Relaxed point defects in Ba2Pd9Sb3 (C2/c)

Each is one defect in a periodic cell, named by the atoms that it adds and removes. Nearby atoms may have rearranged, and its site needn't be the most stable one. Unless it was free, the lattice is the bulk crystal's, which may come from another functional.

One interstitial Fe atom (Ba12FePd54Sb18, net moment 3.8 μB), relaxed in r2SCAN with the lattice free:
85
Lattice="4.9107 -0.0423 -10.071 9.2413 -0.0526 10.038 -11.907 -12.0782 10.0762" pbc="T T T"
Pd 2.247 -2.559 -7.547
Pd 3.642 -0.721 -5.759
Pd 1.239 -4.783 -4.95
Pd 8.356 -0.751 -4.949
Pd 1.119 -3.181 -2.563
Ba 3.636 -0.827 -2.581
Pd -0.209 -5.799 -2.513
Pd 6.898 -1.586 -2.549
Pd -3.381 -7.43 -0.707
Pd 3.599 -3.407 -0.609
Pd 1.192 -4.783 -0.232
Pd 8.28 -0.739 -0.182
Sb 1.186 -2.047 -0.077
Sb -1.146 -6.131 0.015
Sb 5.91 -2.076 -0.033
Sb 10.637 -2.065 -0.005
Pd -1.187 -3.378 0.143
Pd 3.51 -0.71 0.514
Pd 5.933 -4.711 0.6
Pd 12.999 -0.723 0.609
Pd -1.134 -8.741 0.736
Pd 4.408 -6.45 2.303
Ba 1.258 -7.359 2.446
Ba 8.261 -3.345 2.439
Ba -5.78 -11.444 2.463
Pd -2.57 -10.62 2.523
Ba -3.664 -7.39 2.497
Pd -1.25 -5.018 2.493
Ba 3.436 -3.314 2.478
Pd 0.208 -2.513 2.487
Pd 5.867 -0.984 2.487
Pd -1.197 -8.732 4.282
Pd 5.81 -4.843 4.325
Pd 1.119 -4.737 4.389
Pd 8.217 -0.715 4.392
Pd -6.05 -8.692 4.521
Pd -1.269 -3.397 4.867
Sb 5.808 -2.075 4.947
Sb -8.256 -10.188 4.987
Sb -3.567 -10.105 4.998
Sb 8.137 -6.157 5.028
Sb -1.249 -6.124 4.964
Sb 3.436 -6.029 4.986
Sb 1.098 -2.054 5.014
Sb 10.507 -2.091 5.014
Pd 3.646 -8.748 5.228
Pd -5.941 -11.472 5.535
Pd 1.13 -7.453 5.525
Pd 8.091 -3.438 5.502
Pd -3.628 -7.495 5.634
Pd 3.476 -3.435 5.65
Pd 6.19 -7.44 6.505
Pd -2.269 -5.59 7.42
Pd -3.438 -11.215 7.504
Pd 2.087 -9.66 7.483
Ba -1.182 -8.829 7.468
Pd 3.531 -7.125 7.5
Ba 1.02 -4.783 7.506
Pd 4.85 -1.583 7.505
Ba 8.071 -0.777 7.493
Pd -9.195 -9.652 7.568
Ba 5.896 -4.599 7.574
Ba -5.829 -9.104 7.664
Pd -10.689 -11.473 9.349
Pd 3.384 -3.424 9.346
Pd -1.227 -11.478 9.429
Pd -3.662 -7.503 9.407
Sb 1.08 -10.18 9.943
Pd 3.456 -8.807 9.852
Sb -1.351 -6.066 9.862
Sb 3.42 -6.066 9.958
Sb -8.366 -10.086 10.09
Sb -3.579 -10.117 10.1
Pd 1.065 -7.409 10.14
Pd -6 -11.423 10.241
Pd -1.288 -8.755 10.62
Pd 5.682 -4.77 10.683
Pd 1.196 -9.161 12.425
Pd 2.393 -6.446 12.518
Ba -1.345 -11.419 12.557
Pd -4.606 -10.563 12.585
Fe 0.73 -7.502 14.185
Pd -6.066 -11.412 14.984
Sb -3.704 -10.081 15.057
Pd -1.392 -11.498 15.713
